Relaxed structures from a DFT study of interstitial H in amorphous In-Ga-Zn oxide (In:Ga:Zn = 1:3:6)

They can include metastable forms and reference structures, such as a clean host or a free molecule. Learned potentials proposed many of the starting structures, and made any amorphous part.

A periodic cell (Ga21HIn7O84Zn42, charge +1), relaxed in HSE06:
155
Lattice="12.4841 0 0 0 12.4841 0 0 0 12.4841" pbc="T T T"
O 6.911 2.998 0.046
Ga 3.613 7.53 0.072
Zn 1.118 5.169 0.154
O 0.433 10.844 0.311
Zn 11.351 3.73 0.506
Zn 6.207 4.71 0.553
O 9.68 2.746 0.799
Zn 2.226 11.46 0.804
O 2.484 6.188 1.04
O 1.543 0.794 1.143
O 11.177 0.46 1.19
O 8.092 0.235 1.251
In 10.727 6.946 1.319
O 9.118 5.611 1.388
O 0.246 8.158 1.422
O 4.813 1.218 1.492
Zn 6.66 1.75 1.518
O 0.626 3.802 1.526
O 5.986 10.379 1.541
Zn 3.881 2.954 1.728
O 4.493 7.614 1.691
Ga 9.618 1.209 1.824
O 5.2 4.478 2.195
O 10.202 8.771 2.17
Ga 0.192 0.356 2.306
Zn 3.893 5.882 2.448
Zn 1.228 6.815 2.444
Ga 5.627 8.804 2.43
O 2.829 11.153 2.612
Zn 7.412 11.353 2.583
Zn 4.423 12.091 2.551
Zn 8.847 4.268 2.704
O 7.196 8.001 2.837
O 7.615 2.609 2.969
O 11.878 6.48 3.133
In 12.072 9.206 3.083
Ga 1.16 3.25 3.167
Ga 8.807 8.803 3.311
O 12.161 11.335 3.355
O 2.986 3.201 3.46
O 6.056 12.285 3.528
O 9.748 0.836 3.637
O 0.297 1.688 3.567
O 10.505 3.774 3.645
O 8.67 10.57 3.741
Zn 6.233 3.828 3.796
O 2.663 6.563 3.849
O 4.899 9.224 4.049
Zn 1.689 11.065 4.119
O 7.73 4.939 4.349
Ga 11.534 5.125 4.258
Zn 7.226 6.747 4.342
O 1.439 9.131 4.348
Zn 10.317 11.439 4.323
Zn 11.081 2.107 4.406
Zn 8.176 1.629 4.534
Zn 3.204 8.415 4.452
O 0.747 4.41 4.633
O 8.928 7.606 4.693
O 3.883 0.778 4.812
H 3.074 0.262 4.984
O 11.341 8.926 5.029
Ga 3.627 2.686 5.124
Ga 5.539 12.421 5.223
Ga 1.912 5.753 5.344
O 5.412 3.019 5.359
Ga 10.396 7.537 5.697
O 1.466 11.912 5.769
O 7.113 0.617 5.924
O 10.716 5.662 5.864
In 5.785 9.19 5.897
Zn 8.83 4.763 5.965
O 8.682 2.804 6.129
O 6.445 7.151 6.126
Zn 0.536 8.763 6.066
O 11.358 1.695 6.246
O 3.35 5.113 6.298
O 0.76 6.81 6.303
O 10.276 11.388 6.3
O 3.92 8.193 6.386
O 5.007 11.113 6.376
O 2.422 2.435 6.483
Zn 6.746 2.481 6.724
Zn 12.192 11.951 6.679
Zn 4.733 6.393 6.84
O 7.54 9.688 6.883
Zn 0.465 2.446 6.951
Zn 2.357 0.453 7.059
In 8.234 11.656 7.055
Ga 9.917 2.082 7.336
Zn 12.089 5.768 7.447
O 9.963 7.959 7.431
In 7.921 7.543 7.639
Zn 10.402 9.816 7.598
O 12.385 9.914 7.582
Zn 2.687 4.015 7.749
O 8.44 5.45 7.805
O 0.72 4.118 7.93
Zn 3.27 8.857 7.987
O 3.92 0.538 8.121
O 0.617 0.672 8.067
O 9.138 0.685 8.19
Ga 4.975 11.522 8.206
O 6.717 2.739 8.576
O 10.51 3.234 8.616
O 5.365 6.031 8.648
O 6.73 11.828 8.671
O 1.777 8.08 8.821
Zn 5.696 4.23 8.886
O 4.273 10.067 9.043
Ga 9.509 4.71 9.082
O 11.185 5.69 9.242
Ga 0.557 9.411 9.221
O 3.778 3.494 9.271
O 9.441 10.456 9.27
O 7.23 8.255 9.444
Zn 6.918 1.124 9.648
Ga 3.749 1.653 9.584
Zn 7.42 10.153 9.558
Zn 10.012 12.377 9.68
Ga 0.907 0.095 9.784
In 12.362 3.952 9.826
O 1.524 10.842 9.855
Zn 2.172 6.923 10.266
In 5.766 7.16 10.407
O 2.188 1.203 10.506
O 11.711 0.019 10.554
O 5.182 1.135 10.554
O 11.936 8.737 10.554
O 1.482 5.158 10.667
Zn 3.167 10.121 10.695
O 9.022 4.365 10.831
Zn 11.282 6.822 10.808
Zn 9.947 9.331 10.896
O 8.502 1.072 10.965
Zn 3.332 4.401 11.035
O 3.919 6.296 11.123
O 6.989 10.945 11.374
O 12.3 2.861 11.489
O 2.315 8.51 11.62
O 4.97 8.723 11.643
O 9.744 7.594 11.741
Ga 8.556 2.838 11.763
O 6.695 5.989 11.797
Zn 8.569 6.049 12.034
O 9.844 11.018 11.975
Ga 8.299 12.011 12.031
O 3.884 11.352 12.13
Zn 4.26 0.948 12.171
Zn 0.554 9.017 12.24
Ga 11.499 11.811 12.248
Zn 1.447 2.166 12.264
Ga 5.492 10.361 12.258
O 3.276 3.01 12.374
O 11.715 5.684 12.401

A periodic cell (Ga21HIn7O84Zn42, charge -1), relaxed in r2SCAN:
155
Lattice="12.4841 0 0 0 12.4841 0 0 0 12.4841" pbc="T T T"
Ga 3.6 7.537 0.004
O 6.95 3.075 0.143
O 0.496 10.798 0.408
Zn 11.354 3.922 0.601
Zn 6.26 4.801 0.591
O 9.768 2.738 0.842
Zn 2.273 11.501 0.785
O 2.489 6.194 0.92
O 1.578 0.857 1.042
O 8.135 0.261 1.25
O 11.312 0.408 1.345
O 9.247 5.52 1.343
In 10.745 7.017 1.318
O 4.694 1.359 1.378
O 6.225 10.211 1.45
Zn 6.611 1.728 1.518
O 0.302 8.117 1.482
Zn 3.877 3.151 1.575
O 4.481 7.639 1.633
Ga 9.722 1.166 1.841
O 0.551 4.196 1.798
O 5.221 4.585 2.201
O 10.239 8.845 2.202
Zn 1.065 6.447 2.28
Ga 0.454 0.24 2.405
Zn 3.826 5.937 2.406
Ga 5.701 8.734 2.384
Zn 7.308 11.414 2.557
Zn 8.916 4.181 2.668
Zn 3.967 0.214 2.832
O 7.26 7.891 2.783
O 2.348 11.683 2.798
O 7.58 2.599 2.969
In 12.183 9.187 3.139
Ga 1.202 3.272 3.216
O 11.775 6.508 3.216
Ga 8.797 8.845 3.293
O 3.049 3.217 3.387
O 5.828 12.29 3.369
O 12.133 11.316 3.494
O 0.425 1.659 3.609
O 9.774 0.822 3.669
O 10.53 3.657 3.691
O 8.549 10.603 3.743
Zn 6.276 3.905 3.757
O 2.571 6.557 3.796
O 4.92 9.164 3.984
O 7.855 4.911 4.331
Ga 11.528 5.058 4.258
Zn 7.303 6.703 4.325
Zn 10.278 11.39 4.285
Zn 11.187 1.994 4.446
Zn 3.207 8.369 4.41
Zn 8.238 1.673 4.521
O 1.525 9.25 4.467
Zn 1.559 11.197 4.48
O 0.749 4.393 4.695
O 8.913 7.701 4.73
O 3.894 0.831 4.896
O 11.379 8.925 5.049
Ga 3.726 2.721 5.053
Ga 5.511 12.441 5.133
O 5.475 3.195 5.365
Ga 1.882 5.774 5.355
Ga 10.437 7.505 5.649
O 7.107 0.621 5.823
In 5.825 9.182 5.841
O 10.703 5.633 5.854
Zn 8.882 4.718 5.996
O 8.743 2.76 6.149
O 6.466 7.112 6.076
Zn 0.564 8.787 6.13
O 1.269 11.938 6.168
O 11.435 1.604 6.323
O 3.359 5.183 6.285
O 0.738 6.859 6.292
O 5.045 11.113 6.33
O 10.148 11.307 6.252
O 2.477 2.531 6.395
O 3.956 8.204 6.355
Zn 2.697 0.556 6.59
Zn 6.766 2.479 6.664
Zn 4.76 6.392 6.798
Zn 0.558 2.449 6.948
O 7.535 9.653 6.923
Zn 11.981 11.939 6.862
In 8.191 11.671 7.013
Ga 9.952 2.025 7.383
O 9.973 7.869 7.41
Zn 12.072 5.856 7.479
In 7.926 7.477 7.625
Zn 10.33 9.738 7.565
O 12.293 9.814 7.601
Zn 2.678 4.052 7.72
O 0.728 4.275 7.722
O 8.447 5.374 7.838
Zn 3.284 8.92 7.918
O 3.927 0.558 8.076
O 9.115 0.656 8.25
Ga 4.988 11.543 8.165
H 11.792 12.269 8.44
O 6.742 2.699 8.52
O 5.485 6.039 8.586
O 6.743 11.826 8.648
O 10.543 3.191 8.65
O 0.932 1.816 8.817
Zn 5.802 4.239 8.784
O 1.794 8.222 8.8
O 4.27 10.106 9.026
Ga 9.583 4.698 9.119
O 3.843 3.501 9.193
Ga 0.545 9.527 9.238
O 11.217 5.666 9.258
O 9.514 10.411 9.29
Ga 3.807 1.664 9.55
O 7.321 8.254 9.454
Zn 7.491 10.162 9.528
Zn 10.385 12.237 9.456
Zn 7.023 1.117 9.635
In 0.037 3.703 9.645
O 1.517 11.004 9.801
Ga 0.98 0.309 9.868
Zn 2.129 6.977 10.174
O 1.517 5.195 10.43
In 5.815 7.175 10.371
O 5.267 1.182 10.545
O 11.986 8.768 10.592
Zn 3.145 10.168 10.653
O 11.819 0.21 10.764
O 2.53 1.018 10.799
Zn 3.387 4.506 10.842
Zn 11.383 6.785 10.811
O 9.038 4.368 10.862
Zn 10.004 9.333 10.925
O 8.486 1.149 11.017
O 3.936 6.373 10.999
O 7.046 10.988 11.327
O 12.474 3.16 11.626
O 2.321 8.562 11.569
O 4.998 8.722 11.579
Ga 8.584 2.852 11.833
O 6.748 6.064 11.828
O 9.803 7.59 11.753
Zn 8.633 6.038 12.01
O 9.922 11.03 12.006
Ga 8.383 12.048 12
Zn 4.255 0.728 12.082
Zn 1.511 2.152 12.177
Ga 5.597 10.301 12.236
O 3.925 11.228 12.21
Zn 0.576 8.967 12.295
O 2.997 3.473 12.408
Zn 1.256 4.947 12.447
O 11.856 5.801 12.441
Ga 11.579 11.828 12.351

A periodic cell (Ga21HIn7O84Zn42, charge -1), relaxed in HSE06:
155
Lattice="12.4841 0 0 0 12.4841 0 0 0 12.4841" pbc="T T T"
Ga 3.609 7.542 0.005
O 6.956 3.085 0.133
O 0.489 10.804 0.395
Zn 11.369 3.893 0.589
Zn 6.269 4.804 0.595
O 9.767 2.727 0.83
Zn 2.263 11.495 0.798
O 2.49 6.206 0.932
O 1.564 0.85 1.037
O 8.132 0.265 1.242
O 11.303 0.406 1.343
In 10.755 6.996 1.319
O 4.703 1.357 1.379
O 9.239 5.529 1.353
O 6.21 10.206 1.448
Zn 6.621 1.743 1.504
O 0.306 8.141 1.49
Zn 3.879 3.144 1.574
O 4.475 7.656 1.637
Ga 9.716 1.165 1.833
O 0.552 4.132 1.771
O 5.217 4.587 2.2
O 10.246 8.814 2.188
Zn 1.098 6.512 2.3
Ga 0.445 0.246 2.398
Zn 3.837 5.952 2.403
Ga 5.698 8.738 2.393
Zn 7.301 11.411 2.542
Zn 8.918 4.199 2.69
Zn 3.979 0.21 2.839
O 7.251 7.89 2.779
O 2.351 11.693 2.797
O 7.576 2.609 2.97
In 12.171 9.2 3.129
Ga 1.205 3.261 3.208
O 11.798 6.488 3.188
Ga 8.797 8.834 3.26
O 3.046 3.192 3.386
O 5.829 12.266 3.383
O 12.127 11.312 3.477
O 0.419 1.657 3.604
O 9.772 0.831 3.66
O 10.53 3.67 3.708
O 8.566 10.591 3.694
Zn 6.273 3.905 3.763
O 2.592 6.567 3.81
O 4.941 9.151 4.006
O 7.84 4.924 4.339
Ga 11.546 5.063 4.252
Zn 7.302 6.721 4.342
Zn 10.263 11.395 4.277
Zn 11.188 1.998 4.443
Zn 3.214 8.384 4.435
Zn 8.24 1.678 4.518
O 1.524 9.252 4.46
Zn 1.546 11.195 4.469
O 0.765 4.403 4.673
O 8.918 7.708 4.703
O 3.909 0.82 4.904
Ga 3.727 2.701 5.046
O 11.384 8.905 5.029
Ga 5.521 12.431 5.14
O 5.467 3.183 5.363
Ga 1.896 5.772 5.354
Ga 10.421 7.512 5.64
O 7.115 0.613 5.821
O 10.712 5.648 5.836
In 5.831 9.188 5.861
Zn 8.891 4.719 5.992
O 8.741 2.762 6.15
O 6.477 7.131 6.098
Zn 0.555 8.769 6.116
O 10.14 11.305 6.246
O 1.267 11.948 6.155
O 11.431 1.611 6.32
O 3.364 5.196 6.297
O 0.754 6.848 6.294
O 5.052 11.116 6.344
O 2.477 2.523 6.382
O 3.973 8.219 6.379
Zn 2.706 0.548 6.588
Zn 6.768 2.472 6.662
Zn 4.764 6.406 6.826
Zn 11.98 11.933 6.849
O 7.539 9.676 6.918
Zn 0.559 2.433 6.962
In 8.194 11.68 7.021
Ga 9.955 2.028 7.379
O 9.955 7.88 7.389
Zn 12.075 5.84 7.466
In 7.929 7.48 7.635
Zn 10.332 9.742 7.57
O 12.294 9.799 7.598
Zn 2.677 4.041 7.703
O 0.728 4.264 7.728
O 8.468 5.389 7.834
Zn 3.302 8.939 7.942
O 3.918 0.552 8.089
O 9.133 0.652 8.236
Ga 4.995 11.554 8.174
H 11.816 12.257 8.443
O 6.725 2.696 8.514
O 10.545 3.2 8.636
O 5.476 6.023 8.61
O 6.746 11.835 8.65
O 0.931 1.812 8.822
Zn 5.759 4.215 8.811
O 1.81 8.231 8.809
O 4.279 10.13 9.044
Ga 9.589 4.7 9.116
O 3.818 3.491 9.202
Ga 0.547 9.522 9.232
O 11.219 5.664 9.254
O 9.512 10.403 9.296
O 7.287 8.255 9.433
Zn 10.386 12.227 9.449
Zn 7.49 10.163 9.529
Zn 6.997 1.128 9.647
Ga 3.781 1.657 9.558
In 0.039 3.707 9.64
O 1.505 11.003 9.796
Ga 0.967 0.306 9.87
Zn 2.139 6.987 10.186
O 1.501 5.21 10.444
In 5.818 7.163 10.379
O 5.244 1.193 10.551
O 11.996 8.762 10.588
Zn 3.132 10.185 10.656
O 11.811 0.202 10.762
O 2.513 1.01 10.801
Zn 3.357 4.511 10.844
Zn 11.384 6.775 10.814
O 9.035 4.366 10.852
Zn 10.022 9.335 10.94
O 8.467 1.15 11.02
O 3.939 6.372 11.01
O 7.043 10.983 11.335
O 12.463 3.146 11.596
O 2.332 8.569 11.579
O 5.012 8.708 11.583
Ga 8.588 2.853 11.828
O 6.752 6.066 11.828
O 9.812 7.584 11.751
Zn 8.638 6.038 12.016
O 9.917 11.039 12.008
Ga 8.377 12.049 11.995
Zn 4.243 0.721 12.087
Zn 1.503 2.161 12.185
Ga 5.593 10.29 12.235
O 3.925 11.222 12.216
Zn 0.582 8.976 12.293
O 2.99 3.475 12.412
O 11.854 5.795 12.45
Ga 11.573 11.834 12.35
Zn 1.252 4.957 12.47

A periodic cell (Ga21HIn7O84Zn42, charge -1), relaxed in r2SCAN:
155
Lattice="12.4841 0 0 0 12.4841 0 0 0 12.4841" pbc="T T T"
O 6.87 3.025 0.103
Zn 1.12 5.188 0.1
Ga 3.58 7.55 0.062
O 0.46 10.875 0.338
Zn 11.344 3.774 0.557
Zn 6.205 4.767 0.581
Zn 2.263 11.534 0.748
O 9.674 2.767 0.827
O 1.592 0.887 0.918
O 2.47 6.202 1.032
O 11.32 0.532 1.185
O 8.094 0.269 1.266
In 10.691 6.995 1.329
O 9.096 5.614 1.377
O 0.213 8.174 1.425
O 4.688 1.355 1.531
O 6.163 10.267 1.463
Zn 6.588 1.742 1.575
Zn 3.829 3.141 1.641
O 0.589 3.945 1.576
O 4.448 7.675 1.684
Ga 9.707 1.168 1.786
O 5.174 4.588 2.212
O 10.155 8.82 2.205
Ga 0.455 0.275 2.308
Zn 1.161 6.777 2.416
Ga 5.633 8.814 2.432
Zn 3.859 5.98 2.501
Zn 7.25 11.434 2.609
Zn 8.825 4.246 2.674
O 2.179 11.752 2.826
Zn 3.887 0.141 2.9
O 7.173 7.951 2.855
O 7.527 2.662 2.985
O 11.825 6.498 3.147
In 12.079 9.277 3.084
Ga 1.166 3.291 3.163
Ga 8.744 8.851 3.333
O 11.98 11.371 3.338
O 2.999 3.21 3.428
O 5.772 12.291 3.426
O 0.359 1.69 3.529
O 9.717 0.873 3.617
O 10.493 3.754 3.622
Zn 6.188 3.903 3.811
O 2.591 6.668 3.849
O 8.509 10.617 3.774
O 4.869 9.286 4.021
Zn 11.126 2.072 4.33
O 7.753 4.95 4.346
Ga 11.503 5.116 4.255
Zn 10.215 11.45 4.278
Zn 7.212 6.744 4.376
O 1.415 9.332 4.383
Zn 8.191 1.716 4.521
Zn 3.145 8.553 4.511
O 0.736 4.442 4.637
Zn 1.282 11.32 4.603
O 8.878 7.681 4.753
O 3.773 0.729 4.953
O 11.33 8.94 5.03
Ga 3.634 2.606 5.086
Ga 5.468 12.468 5.187
Ga 1.879 5.816 5.349
O 5.38 3.116 5.379
Ga 10.392 7.554 5.699
O 7.088 0.67 5.83
O 10.673 5.661 5.86
In 5.799 9.193 5.88
Zn 8.799 4.792 5.987
O 8.647 2.841 6.144
O 6.436 7.141 6.145
Zn 0.517 8.809 6.084
O 11.331 1.756 6.22
O 3.306 5.218 6.326
O 0.69 6.854 6.293
O 10.17 11.409 6.263
O 2.407 2.469 6.449
O 3.924 8.233 6.371
O 5.175 11.132 6.393
Zn 12.06 12.205 6.371
Zn 2.53 0.347 6.668
Zn 6.692 2.487 6.708
O 2.367 10.81 6.837
Zn 0.507 2.421 6.938
Zn 4.675 6.482 6.887
O 7.541 9.669 6.958
In 8.164 11.697 7.003
H 1.46 10.804 7.19
Ga 9.886 2.119 7.34
Zn 12.044 5.804 7.444
O 9.992 7.971 7.452
Zn 10.391 9.866 7.571
O 12.353 9.9 7.631
Zn 2.675 4.039 7.703
In 7.93 7.572 7.654
O 0.708 0.583 7.841
O 8.406 5.457 7.829
Zn 3.156 9.244 7.796
O 0.691 4.139 7.888
O 3.984 0.621 8.005
O 9.143 0.7 8.188
Ga 4.983 11.576 8.204
O 6.724 2.751 8.57
O 10.487 3.255 8.636
O 5.4 6.072 8.647
O 6.755 11.894 8.674
Zn 5.745 4.278 8.83
O 1.857 8.171 8.785
Ga 9.482 4.73 9.109
O 4.387 10.097 9.078
O 3.809 3.551 9.205
O 11.152 5.728 9.245
Ga 0.562 9.404 9.25
O 9.452 10.462 9.281
Ga 3.749 1.693 9.477
O 7.31 8.271 9.514
Zn 7.414 10.185 9.514
Ga 0.938 0.088 9.602
Zn 10.041 12.356 9.643
Zn 6.904 1.15 9.673
In 12.354 3.983 9.795
O 1.537 10.852 9.897
Zn 2.202 6.971 10.175
O 2.12 1.325 10.306
In 5.759 7.223 10.394
O 11.763 0.067 10.472
O 5.126 1.151 10.543
O 1.479 5.217 10.615
O 11.93 8.749 10.586
Zn 3.22 10.093 10.665
Zn 11.278 6.852 10.821
O 8.979 4.398 10.858
Zn 3.354 4.463 10.943
Zn 9.937 9.372 10.897
O 8.473 1.13 10.981
O 3.91 6.343 11.094
O 6.993 11.006 11.338
O 12.264 2.945 11.499
O 2.292 8.536 11.615
O 4.934 8.771 11.626
Ga 8.521 2.868 11.808
O 6.672 6.046 11.82
O 9.73 7.639 11.764
O 9.899 11.112 11.946
Zn 8.549 6.094 12.029
Ga 8.311 12.047 12.036
Zn 1.453 2.206 12.066
Zn 4.263 1.009 12.192
O 3.895 11.371 12.174
Ga 11.581 11.912 12.21
O 3.254 3.108 12.293
Zn 0.546 9.048 12.255
Ga 5.521 10.389 12.254
O 11.705 5.725 12.402

A periodic cell (Ga21HIn7O84Zn42, charge -1), relaxed in HSE06:
155
Lattice="12.4841 0 0 0 12.4841 0 0 0 12.4841" pbc="T T T"
O 6.88 3.044 0.104
Zn 1.116 5.198 0.115
Ga 3.592 7.551 0.063
O 0.45 10.873 0.32
Zn 11.35 3.768 0.545
Zn 6.211 4.776 0.593
O 9.678 2.759 0.815
Zn 2.25 11.52 0.754
O 1.578 0.874 0.899
O 2.467 6.217 1.038
O 11.312 0.539 1.167
O 8.094 0.274 1.257
In 10.702 6.981 1.335
O 9.11 5.611 1.386
O 0.217 8.183 1.436
O 4.696 1.352 1.528
O 6.157 10.253 1.459
Zn 6.595 1.756 1.562
Zn 3.835 3.133 1.643
O 0.592 3.935 1.569
O 4.447 7.685 1.685
Ga 9.707 1.167 1.778
O 5.165 4.593 2.217
O 10.163 8.794 2.192
Ga 0.445 0.275 2.291
Zn 1.175 6.807 2.434
Ga 5.638 8.809 2.437
Zn 3.855 5.993 2.495
Zn 7.244 11.431 2.593
Zn 8.829 4.26 2.703
O 7.173 7.943 2.848
O 2.176 11.757 2.806
Zn 3.888 0.144 2.906
O 7.52 2.669 2.99
O 11.832 6.484 3.134
In 12.072 9.286 3.073
Ga 1.166 3.289 3.157
Ga 8.745 8.841 3.303
O 11.952 11.361 3.276
O 2.992 3.184 3.428
O 5.768 12.268 3.431
O 0.346 1.696 3.498
O 9.717 0.882 3.606
O 10.493 3.761 3.646
O 8.523 10.606 3.726
Zn 6.184 3.902 3.819
O 2.602 6.677 3.861
O 4.891 9.264 4.035
Zn 11.132 2.068 4.332
Ga 11.514 5.119 4.254
Zn 10.211 11.449 4.269
O 7.739 4.958 4.359
Zn 7.22 6.759 4.392
O 1.416 9.34 4.368
Zn 8.196 1.718 4.518
Zn 3.149 8.57 4.529
O 0.748 4.454 4.621
Zn 1.25 11.338 4.583
O 8.886 7.688 4.728
O 3.784 0.719 4.957
O 11.335 8.929 5.008
Ga 3.629 2.584 5.083
Ga 5.472 12.457 5.186
O 5.368 3.11 5.379
Ga 1.886 5.822 5.351
Ga 10.386 7.56 5.684
O 7.092 0.658 5.823
O 10.679 5.674 5.849
In 5.801 9.198 5.894
Zn 8.805 4.788 5.992
Zn 0.515 8.814 6.067
O 11.332 1.769 6.225
O 8.646 2.836 6.151
O 6.447 7.16 6.161
O 3.304 5.237 6.34
O 0.696 6.853 6.291
O 10.149 11.412 6.255
Zn 12.093 12.213 6.343
O 2.407 2.47 6.442
O 3.94 8.245 6.387
O 5.183 11.133 6.398
Zn 2.518 0.325 6.674
Zn 6.691 2.473 6.702
Zn 4.68 6.496 6.91
O 2.382 10.792 6.885
Zn 0.511 2.404 6.966
O 7.54 9.686 6.951
In 8.165 11.705 7.01
H 1.464 10.783 7.194
Ga 9.89 2.119 7.342
Zn 12.046 5.793 7.43
O 9.976 7.981 7.426
Zn 10.396 9.873 7.555
O 12.351 9.868 7.637
Zn 2.672 4.032 7.687
In 7.935 7.585 7.656
O 8.421 5.475 7.829
Zn 3.173 9.242 7.824
O 0.707 0.594 7.872
O 0.688 4.135 7.9
O 3.982 0.619 8.012
O 9.158 0.697 8.185
Ga 4.984 11.58 8.203
O 6.699 2.746 8.56
O 10.484 3.267 8.626
O 5.392 6.064 8.668
O 6.754 11.9 8.67
Zn 5.71 4.262 8.843
O 1.872 8.168 8.804
Ga 9.482 4.734 9.107
O 4.4 10.115 9.098
O 3.787 3.54 9.208
O 11.151 5.729 9.244
Ga 0.569 9.392 9.249
O 9.45 10.453 9.279
Ga 3.744 1.684 9.481
O 7.285 8.27 9.493
Zn 7.41 10.187 9.514
Ga 0.94 0.081 9.616
Zn 10.051 12.337 9.634
Zn 6.886 1.156 9.68
In 12.352 4.009 9.795
O 1.523 10.842 9.904
Zn 2.217 6.978 10.198
O 2.138 1.292 10.328
In 5.769 7.211 10.404
O 11.764 0.068 10.476
O 5.116 1.167 10.557
O 1.471 5.23 10.624
O 11.941 8.74 10.588
Zn 3.213 10.105 10.667
O 8.973 4.398 10.849
Zn 11.272 6.854 10.823
Zn 3.333 4.461 10.941
Zn 9.951 9.376 10.905
O 8.453 1.139 10.987
O 3.92 6.337 11.108
O 6.992 11.004 11.345
O 12.27 2.961 11.477
O 2.306 8.54 11.629
O 4.949 8.756 11.625
Ga 8.523 2.873 11.807
O 6.679 6.059 11.835
O 9.73 7.639 11.761
O 9.892 11.126 11.934
Zn 8.556 6.095 12.042
Ga 8.303 12.055 12.029
Zn 1.447 2.205 12.062
Zn 4.229 0.991 12.196
O 3.896 11.354 12.186
Ga 11.576 11.913 12.207
O 3.239 3.118 12.3
Zn 0.552 9.045 12.258
Ga 5.521 10.374 12.253
O 11.703 5.731 12.406

A periodic cell (Ga21HIn7O84Zn42, charge -1), relaxed in r2SCAN:
155
Lattice="12.4841 0 0 0 12.4841 0 0 0 12.4841" pbc="T T T"
O 6.86 2.927 0.013
Zn 1.091 5.146 0.11
Ga 3.563 7.518 0.081
Zn 11.249 3.766 0.446
O 0.414 10.807 0.374
Zn 6.188 4.674 0.501
O 9.614 2.742 0.798
Zn 2.219 11.45 0.837
O 2.439 6.168 1.034
O 1.494 0.787 1.09
O 11.131 0.433 1.181
O 8.053 0.219 1.283
In 10.702 6.964 1.32
O 9.094 5.606 1.404
O 0.225 8.149 1.428
O 4.735 1.264 1.478
O 0.501 3.823 1.47
O 6.104 10.3 1.513
Zn 6.6 1.727 1.554
Zn 3.843 3.053 1.594
O 4.432 7.633 1.706
Ga 9.585 1.206 1.824
O 5.168 4.515 2.106
O 10.17 8.803 2.172
Ga 0.165 0.337 2.287
Zn 1.179 6.778 2.439
Ga 5.608 8.797 2.437
Zn 3.86 5.875 2.463
Zn 7.369 11.34 2.632
Zn 8.713 4.288 2.726
O 2.778 11.251 2.667
Zn 4.218 12.433 2.837
O 7.165 7.971 2.877
O 7.492 2.645 3.004
Ga 1.054 3.272 3.107
In 12.062 9.22 3.1
O 2.859 3.202 3.234
O 11.829 6.499 3.151
Ga 8.785 8.786 3.337
O 12.11 11.352 3.375
O 0.22 1.695 3.519
O 6.058 12.342 3.538
O 9.669 0.851 3.648
O 10.421 3.797 3.609
O 2.621 6.587 3.836
O 8.623 10.55 3.814
Zn 5.996 3.741 3.899
O 4.872 9.245 4.046
Zn 1.695 11.139 4.193
Ga 11.453 5.132 4.27
Zn 10.291 11.454 4.336
Zn 11.014 2.139 4.365
O 7.575 4.871 4.371
Zn 7.186 6.708 4.362
O 1.417 9.164 4.359
Zn 3.179 8.435 4.471
Zn 8.137 1.741 4.577
O 0.693 4.438 4.597
O 8.949 7.504 4.646
O 3.937 0.828 4.812
Ga 3.826 2.752 4.789
O 11.291 8.942 5.049
Ga 5.552 0.054 5.254
Ga 1.859 5.78 5.341
Ga 10.379 7.52 5.725
O 10.655 5.634 5.897
In 5.795 9.245 5.891
O 1.396 11.775 5.902
O 7.102 0.766 6.014
Zn 8.661 4.764 6.012
O 6.463 7.205 6.141
Zn 0.506 8.822 6.078
O 11.474 1.703 6.151
O 2.533 2.55 6.235
O 8.841 2.809 6.162
H 5.339 3.804 6.15
O 3.31 5.293 6.344
O 0.672 6.844 6.273
O 10.259 11.41 6.307
Zn 2.688 0.534 6.428
O 3.928 8.255 6.388
O 5.065 11.174 6.389
O 6.025 3.93 6.823
Zn 12.172 11.99 6.759
Zn 0.645 2.369 6.856
Zn 4.775 6.425 6.88
O 7.538 9.716 6.946
In 8.225 11.697 7.062
Zn 7.184 2.398 7.234
Ga 10.12 2.06 7.318
Zn 12.08 5.727 7.424
O 9.917 7.973 7.449
Zn 2.778 3.984 7.631
Zn 10.348 9.834 7.605
O 12.323 9.902 7.613
In 7.88 7.526 7.719
O 0.772 4.091 7.847
O 8.435 5.436 7.87
O 3.847 0.578 8.008
Zn 3.268 8.906 7.986
O 0.445 0.768 8.092
O 9.187 0.733 8.153
Ga 4.942 11.598 8.22
O 10.559 3.201 8.661
O 5.436 6.131 8.684
O 6.717 11.902 8.687
Zn 5.809 4.26 8.798
O 1.779 8.098 8.811
O 7.074 2.84 9.093
Ga 9.51 4.654 9.118
O 4.274 10.113 9.056
O 3.814 3.485 9.204
O 11.196 5.665 9.221
Ga 0.536 9.411 9.23
O 9.418 10.503 9.288
Ga 3.653 1.646 9.503
O 7.296 8.305 9.547
Zn 7.388 10.208 9.543
Ga 0.864 0.098 9.718
In 12.41 3.885 9.743
Zn 9.983 12.445 9.699
Zn 6.84 1.093 9.854
O 1.502 10.846 9.867
Zn 2.161 6.912 10.233
In 5.764 7.197 10.443
O 5.028 0.982 10.499
O 2.116 1.224 10.468
O 1.478 5.148 10.631
O 11.908 8.727 10.557
O 11.685 12.443 10.572
Zn 3.15 10.125 10.701
Zn 11.267 6.801 10.778
Zn 3.349 4.399 10.943
O 9.115 4.354 10.903
Zn 9.893 9.307 10.859
O 8.551 0.991 11.007
O 3.899 6.294 11.129
O 6.933 11 11.361
O 12.241 2.869 11.461
O 2.278 8.501 11.606
Ga 8.513 2.804 11.722
O 9.724 7.581 11.727
O 4.925 8.743 11.658
O 6.71 5.974 11.787
Zn 8.577 6.022 12.037
O 9.824 10.916 12.05
Ga 8.305 11.943 12.092
Zn 4.169 0.934 12.166
Zn 1.376 2.164 12.226
Zn 0.519 8.995 12.238
O 3.839 11.33 12.162
O 3.223 2.997 12.265
Ga 5.468 10.377 12.29
Ga 11.475 11.752 12.26
O 11.694 5.713 12.383
